Relaxed structures: P4/mmm Ca3BN3(110) on C2/c YNbO4(010)

2 cells of Ca3BN3(110) on 3 of YNbO4(010), with [1-10] along [001]; the film is strained by +3.6% and −4.7% in the plane and +0.5% along its normal. The learned potential PET-MAD placed the film on the substrate, for up to three pairs of terminations. DFT then relaxed up to 6 Å on each side of the interface, with the rest of the substrate held and the rest of the film rigid, and the same atoms of each slab alone.

The interface (18 B, 54 Ca, 54 N, 24 Nb, 96 O and 24 Y atoms), relaxed in r2SCAN+rVV10:
270
Lattice="5.0729 0 0 1.2041 15.8098 0 0 0 57.6" pbc="T T F"
O 2.792 1.097 7.185
O 5.225 4.184 7.186
O 3.193 6.367 7.185
O 5.627 9.454 7.186
O 3.594 11.637 7.185
O 6.028 14.724 7.186
Nb 3.804 0.003 8.241
Y 1.469 2.636 8.175
Nb 4.206 5.272 8.241
Y 1.871 7.906 8.175
Nb 4.607 10.542 8.241
Y 2.272 13.176 8.175
O 5.032 1.264 9.067
O 2.984 4.005 9.062
O 5.433 6.534 9.067
O 3.386 9.275 9.062
O 5.835 11.804 9.067
O 3.787 14.545 9.062
O 2.441 1.314 9.873
O 0.501 3.956 9.874
O 2.843 6.584 9.873
O 0.902 9.226 9.874
O 3.244 11.854 9.873
O 1.303 14.496 9.874
Nb 1.268 0.001 10.648
Nb 1.669 5.271 10.648
Nb 2.071 10.541 10.648
Y 4.007 2.635 10.897
Y 4.408 7.905 10.897
Y 4.81 13.175 10.897
O 5.134 0.844 11.773
O 2.877 4.426 11.771
O 5.536 6.114 11.773
O 3.278 9.696 11.771
O 5.937 11.384 11.773
O 3.68 14.966 11.771
O 2.663 1.791 12.657
O 0.275 3.478 12.657
O 3.065 7.061 12.657
O 0.676 8.748 12.657
O 3.466 12.331 12.657
O 1.077 14.018 12.657
Y 3.805 0 13.555
Y 4.206 5.27 13.555
Y 4.607 10.54 13.555
Nb 1.469 2.635 13.796
Nb 1.87 7.905 13.796
Nb 2.272 13.175 13.796
O 0.308 1.339 14.616
O 2.63 3.93 14.616
O 0.71 6.609 14.616
O 3.031 9.2 14.616
O 1.111 11.879 14.616
O 3.432 14.47 14.616
O 2.845 1.339 15.311
O 5.166 3.93 15.311
O 3.246 6.609 15.311
O 5.567 9.2 15.311
O 3.647 11.879 15.311
O 5.969 14.47 15.311
Nb 4.005 2.635 16.131
Nb 4.407 7.905 16.131
Nb 4.808 13.175 16.131
Y 1.268 0 16.372
Y 1.67 5.27 16.372
Y 2.071 10.54 16.372
O 5.2 1.791 17.27
O 2.811 3.478 17.27
O 5.601 7.061 17.27
O 3.212 8.748 17.27
O 6.002 12.331 17.27
O 3.614 14.018 17.27
O 2.61 0.844 18.12
O 5.401 4.426 18.12
O 3.012 6.113 18.12
O 5.802 9.696 18.12
O 3.413 11.383 18.12
O 6.203 14.966 18.12
Y 1.469 2.635 19.018
Y 1.87 7.905 19.018
Y 2.272 13.175 19.018
Nb 3.805 0 19.259
Nb 4.206 5.27 19.259
Nb 4.607 10.54 19.259
O 4.965 1.296 20.079
O 3.045 3.974 20.079
O 5.367 6.565 20.079
O 3.447 9.244 20.079
O 5.768 11.835 20.079
O 3.848 14.514 20.079
O 2.429 1.296 20.774
O 0.509 3.974 20.774
O 2.83 6.565 20.774
O 0.91 9.244 20.774
O 3.232 11.835 20.774
O 1.312 14.514 20.774
Nb 1.268 0 21.594
Nb 1.67 5.27 21.594
Nb 2.071 10.54 21.594
Y 4.005 2.635 21.835
Y 4.407 7.905 21.835
Y 4.808 13.175 21.835
O 0.074 0.844 22.734
O 2.864 4.426 22.734
O 0.475 6.113 22.734
O 3.265 9.696 22.734
O 0.877 11.383 22.734
O 3.667 14.966 22.734
O 1.068 14.018 23.498
O 2.619 1.744 23.596
O 5.322 3.475 23.569
O 3.099 7.07 23.605
O 0.742 8.794 23.669
O 3.621 12.409 23.776
Y 4.207 5.253 24.434
Y 4.939 15.674 24.525
Y 4.742 10.649 24.576
Nb 1.389 2.538 24.7
Nb 2.192 13.239 24.739
Nb 1.975 7.976 24.767
O 2.603 3.891 25.429
O 1.563 11.593 25.448
O 5.153 1.35 25.535
O 0.71 6.637 25.455
O 3.294 14.555 25.518
O 3.343 9.14 25.611
O 5.146 3.907 26.239
O 5.946 14.294 26.152
O 2.535 1.387 26.263
O 3.209 6.624 26.29
O 0.892 9.07 26.379
Nb 3.852 2.606 26.947
O 4.217 11.632 26.854
Y 1.659 5.207 27.045
Nb 4.589 7.856 26.971
Y 2.294 15.662 27.233
Y 2.326 10.573 27.342
Nb 4.968 13.135 27.79
O 1.763 12.704 27.973
O 2.858 3.654 28.137
O 5.444 6.67 28.117
O 4.226 14.901 28.052
O 4.741 1.589 28.193
O 3.927 8.931 28.343
N 4.68 12.778 29.677
N 1.994 10.325 29.907
Ca 4.599 10.469 30.05
Ca 4.137 2.716 30.175
Ca 4.371 7.063 30.209
B 1.939 8.987 30.187
Ca 2.136 12.831 30.186
Ca 4.679 15.168 30.19
N 2.073 15.343 30.222
B 1.243 0.832 30.354
Ca 1.719 4.775 30.533
N 4.354 4.885 30.546
N 1.72 2.056 30.555
N 1.833 7.726 30.585
N 4.653 10.201 32.594
Ca 2.111 10.484 32.636
N 2.187 12.723 32.642
B 4.483 8.863 32.745
Ca 2.228 14.981 32.734
B 3.835 0.785 32.812
Ca 1.753 7.058 32.849
Ca 4.719 12.73 32.849
N 4.729 15.278 32.764
N 4.177 2.075 32.883
Ca 1.598 2.564 32.862
N 1.715 4.806 32.86
Ca 4.227 4.826 32.859
N 4.292 7.552 32.907
B 1.333 0.855 35.307
N 1.577 2.173 35.308
Ca 4.09 2.595 35.308
Ca 1.634 4.808 35.305
N 4.17 4.808 35.305
Ca 4.251 7.021 35.304
N 1.692 7.443 35.303
B 1.935 8.76 35.307
N 2.179 10.078 35.308
Ca 4.692 10.499 35.308
Ca 2.236 12.712 35.305
N 4.772 12.712 35.305
Ca 4.853 14.926 35.304
N 2.294 15.348 35.303
B 3.869 0.855 37.826
N 4.113 2.173 37.827
Ca 1.554 2.595 37.826
N 1.634 4.808 37.824
Ca 4.17 4.808 37.824
Ca 1.714 7.021 37.822
N 4.229 7.443 37.822
B 4.471 8.76 37.826
N 4.715 10.078 37.827
Ca 2.155 10.499 37.826
N 2.236 12.712 37.824
Ca 4.772 12.712 37.824
Ca 2.316 14.926 37.822
N 4.831 15.348 37.822
B 1.333 0.855 40.344
N 1.577 2.173 40.345
Ca 4.09 2.595 40.344
Ca 1.634 4.808 40.342
N 4.17 4.808 40.342
Ca 4.251 7.021 40.34
N 1.692 7.443 40.34
B 1.935 8.76 40.344
N 2.179 10.078 40.345
Ca 4.692 10.499 40.344
Ca 2.236 12.712 40.342
N 4.772 12.712 40.342
Ca 4.853 14.926 40.34
N 2.294 15.348 40.34
B 3.869 0.855 42.862
N 4.113 2.173 42.863
Ca 1.554 2.595 42.863
N 1.634 4.808 42.861
Ca 4.17 4.808 42.861
Ca 1.714 7.021 42.859
N 4.229 7.443 42.858
B 4.471 8.76 42.862
N 4.715 10.078 42.863
Ca 2.155 10.499 42.863
N 2.236 12.712 42.861
Ca 4.772 12.712 42.861
Ca 2.316 14.926 42.859
N 4.831 15.348 42.858
B 1.333 0.855 45.381
N 1.577 2.173 45.382
Ca 4.09 2.595 45.381
Ca 1.634 4.808 45.379
N 4.17 4.808 45.379
Ca 4.251 7.021 45.377
N 1.692 7.443 45.377
B 1.935 8.76 45.381
N 2.179 10.078 45.382
Ca 4.692 10.499 45.381
Ca 2.236 12.712 45.379
N 4.772 12.712 45.379
Ca 4.853 14.926 45.377
N 2.294 15.348 45.377
B 3.872 0.858 47.896
N 4.153 2.169 47.889
Ca 1.578 2.565 47.894
N 1.633 4.808 47.88
Ca 4.172 4.808 47.852
Ca 1.693 7.051 47.891
N 4.191 7.452 47.883
B 4.474 8.763 47.896
N 4.755 10.073 47.889
Ca 2.18 10.47 47.894
N 2.235 12.713 47.88
Ca 4.774 12.713 47.852
Ca 2.295 14.956 47.891
N 4.793 15.357 47.883
N 1.628 2.169 50.346
Ca 1.639 4.81 50.27
N 4.165 4.809 50.295
N 1.638 7.444 50.345
N 2.23 10.074 50.346
Ca 2.241 12.715 50.27
N 4.767 12.713 50.295
N 2.24 15.349 50.345
B 1.333 0.854 50.397
Ca 4.133 2.635 50.415
Ca 4.215 6.985 50.411
B 1.935 8.759 50.397
Ca 4.735 10.54 50.415
Ca 4.817 14.89 50.411

The strained slab of P4/mmm Ca3BN3(110) alone (18 B, 54 Ca and 54 N atoms), relaxed in r2SCAN+rVV10:
126
Lattice="5.0729 0 0 1.2041 15.8098 0 0 0 33.6" pbc="T T F"
B 1.313 0.85 6.747
Ca 4.117 2.624 6.738
Ca 4.184 6.983 6.735
B 1.915 8.755 6.747
Ca 4.719 10.529 6.738
Ca 4.786 14.888 6.735
N 1.614 2.166 6.799
N 4.15 4.803 6.847
N 1.614 7.44 6.795
N 2.216 10.071 6.799
N 4.752 12.708 6.847
N 2.216 15.344 6.795
Ca 1.615 4.804 6.866
Ca 2.217 12.709 6.866
B 3.849 0.853 9.243
N 1.614 4.805 9.246
N 4.171 7.443 9.248
B 4.452 8.758 9.243
N 2.216 12.71 9.246
N 4.773 15.348 9.248
N 4.13 2.167 9.252
Ca 1.562 2.567 9.255
Ca 4.15 4.805 9.288
Ca 1.666 7.044 9.252
N 4.732 10.072 9.252
Ca 2.164 10.472 9.255
Ca 4.752 12.71 9.288
Ca 2.268 14.948 9.252
B 1.313 0.855 11.765
N 1.557 2.173 11.766
Ca 4.07 2.594 11.766
Ca 1.614 4.807 11.763
N 4.15 4.807 11.764
Ca 4.23 7.02 11.762
N 1.672 7.442 11.761
B 1.915 8.76 11.765
N 2.159 10.078 11.766
Ca 4.672 10.499 11.766
Ca 2.216 12.712 11.763
N 4.752 12.712 11.764
Ca 4.832 14.925 11.762
N 2.274 15.347 11.761
B 3.849 0.855 14.284
N 4.093 2.173 14.284
Ca 1.533 2.594 14.284
N 1.613 4.807 14.282
Ca 4.15 4.807 14.282
Ca 1.694 7.02 14.28
N 4.208 7.442 14.28
B 4.451 8.76 14.284
N 4.695 10.078 14.284
Ca 2.135 10.499 14.284
N 2.215 12.712 14.282
Ca 4.752 12.712 14.282
Ca 2.296 14.925 14.28
N 4.811 15.347 14.28
B 1.313 0.855 16.802
N 1.557 2.173 16.803
Ca 4.07 2.594 16.802
Ca 1.614 4.807 16.8
N 4.15 4.807 16.8
Ca 4.23 7.02 16.798
N 1.672 7.442 16.798
B 1.915 8.76 16.802
N 2.159 10.078 16.803
Ca 4.672 10.499 16.802
Ca 2.216 12.712 16.8
N 4.752 12.712 16.8
Ca 4.832 14.925 16.798
N 2.274 15.347 16.798
B 3.849 0.855 19.32
N 4.093 2.173 19.321
Ca 1.533 2.594 19.321
N 1.613 4.807 19.319
Ca 4.15 4.807 19.319
Ca 1.694 7.02 19.317
N 4.208 7.442 19.316
B 4.451 8.76 19.32
N 4.695 10.078 19.321
Ca 2.135 10.499 19.321
N 2.215 12.712 19.319
Ca 4.752 12.712 19.319
Ca 2.296 14.925 19.317
N 4.811 15.347 19.316
B 1.313 0.855 21.839
N 1.557 2.173 21.84
Ca 4.07 2.594 21.839
Ca 1.614 4.807 21.837
N 4.15 4.807 21.837
Ca 4.23 7.02 21.835
N 1.672 7.442 21.835
B 1.915 8.76 21.839
N 2.159 10.078 21.84
Ca 4.672 10.499 21.839
Ca 2.216 12.712 21.837
N 4.752 12.712 21.837
Ca 4.832 14.925 21.835
N 2.274 15.347 21.835
N 4.133 2.168 24.347
N 1.613 4.808 24.338
Ca 4.152 4.808 24.31
Ca 1.673 7.051 24.349
N 4.17 7.451 24.341
N 4.735 10.073 24.347
N 2.215 12.712 24.338
Ca 4.754 12.713 24.31
Ca 2.275 14.956 24.349
N 4.772 15.356 24.341
B 3.851 0.857 24.354
Ca 1.557 2.565 24.352
B 4.453 8.762 24.354
Ca 2.159 10.47 24.352
Ca 1.619 4.81 26.728
Ca 2.221 12.715 26.728
N 1.608 2.169 26.804
N 4.145 4.808 26.753
N 1.618 7.444 26.803
N 2.21 10.074 26.804
N 4.747 12.713 26.753
N 2.22 15.349 26.803
B 1.313 0.854 26.855
Ca 4.112 2.634 26.873
Ca 4.195 6.985 26.869
B 1.915 8.759 26.855
Ca 4.714 10.539 26.873
Ca 4.797 14.889 26.869
